Relaxed surfaces of CrSe2 (P-3m1)

Miller indices refer to the conventional cell with roughly a = 3.5 Å, c = 5.8 Å. A slab's termination, or an adsorbate's site, needn't be the most stable one. Unless it was free, the lattice is the bulk crystal's, which may come from another functional.

A (0001) slab (3 Cr and 6 Se atoms, net moment 6.8 μB), relaxed in r2SCAN:
9
Lattice="3.5335 0 0 -1.7667 3.0601 0 0 0 28.7271" pbc="T T F"
Se 1.767 1.02 7.138
Cr 0 0 8.585
Se 0 2.04 10.027
Se 1.767 1.02 12.935
Cr 0 0 14.364
Se 0 2.04 15.793
Se 1.767 1.02 18.701
Cr 0 0 20.142
Se 0 2.04 21.589
